Relaxed crystal structures

BaCaFeF7 (P21/c), relaxed in r2SCAN+U:
{"group": "P2_1/c", "cell": {"a": 5.561, "b": 10.857, "c": 9.468, "beta": 92.18}, "sites": [["Ba", "4e", 0.2291, 0.1547, 0.4781], ["Ca", "4e", 0.2193, 0.573, 0.363], ["Fe", "4e", 0.3008, 0.6532, 0.7042], ["F", "4e", 0.0211, 0.7375, 0.7725], ["F", "4e", 0.1044, 0.5214, 0.1459], ["F", "4e", 0.1518, -0.0119, 0.1094], ["F", "4e", 0.2181, 0.7349, 0.5256], ["F", "4e", 0.4087, 0.1083, 0.8997], ["F", "4e", 0.4013, 0.5553, 0.8611], ["F", "4e", 0.4951, 0.7072, 0.2734]]}

NaSrFeF6 (P212121), relaxed in r2SCAN+U:
{"group": "P2_12_12_1", "cell": {"a": 5.409, "b": 9.281, "c": 10.318}, "sites": [["Na", "4a", 0.0429, 0.1475, 0.0865], ["Sr", "4a", 0.005, 0.6863, 0.8206], ["Fe", "4a", 0.0424, 0.5016, 0.1249], ["F", "4a", 0.1415, 0.995, 0.5349], ["F", "4a", 0.1474, 0.8378, 0.3146], ["F", "4a", 0.2055, 0.1218, 0.2946], ["F", "4a", 0.2055, 0.6449, 0.5865], ["F", "4a", 0.2226, 0.6602, 0.0433], ["F", "4a", 0.2319, 0.5283, 0.2833]]}

Mg2FeF6 (P42/mnm), relaxed in r2SCAN+U:
{"group": "P4_2/mnm", "cell": {"a": 4.662, "c": 9.37}, "sites": [["Mg", "4e", 0, 0, 0.3323], ["Fe", "2a", 0, 0, 0], ["F", "4f", 0.3075, 0.3075, 0], ["F", "8j", 0.2988, 0.2988, 0.326]]}

FePdF6 (R-3), relaxed in r2SCAN+U:
{"group": "R-3", "cell": {"a": 5.029, "c": 13.822}, "sites": [["Fe", "3a", 0, 0, 0], ["Pd", "3b", 0, 0, 0.5], ["F", "18f", 0.0077, 0.3644, 0.7478]]}

Rb2LiFeF6 (R-3m), relaxed in r2SCAN+U:
{"group": "R-3m", "cell": {"a": 5.869, "c": 28.662}, "sites": [["Rb", "6c", 0, 0, 0.1273], ["Rb", "6c", 0, 0, 0.2836], ["Li", "6c", 0, 0, 0.4038], ["Fe", "3a", 0, 0, 0], ["Fe", "3b", 0, 0, 0.5], ["F", "18h", 0.1502, 0.8498, 0.4585], ["F", "18h", 0.1587, 0.8413, 0.0386]]}

NaSrFeF6 (P212121), relaxed in PBEsol:
{"group": "P2_12_12_1", "cell": {"a": 5.4, "b": 9.351, "c": 10.315}, "sites": [["Na", "4a", 0.0432, 0.1491, 0.0827], ["Sr", "4a", 0.0099, 0.684, 0.824], ["Fe", "4a", 0.0369, 0.5009, 0.1278], ["F", "4a", 0.1402, 0.9967, 0.5343], ["F", "4a", 0.1628, 0.8384, 0.3183], ["F", "4a", 0.2099, 0.123, 0.2938], ["F", "4a", 0.2102, 0.6443, 0.5908], ["F", "4a", 0.2209, 0.6594, 0.0488], ["F", "4a", 0.2182, 0.5214, 0.289]]}
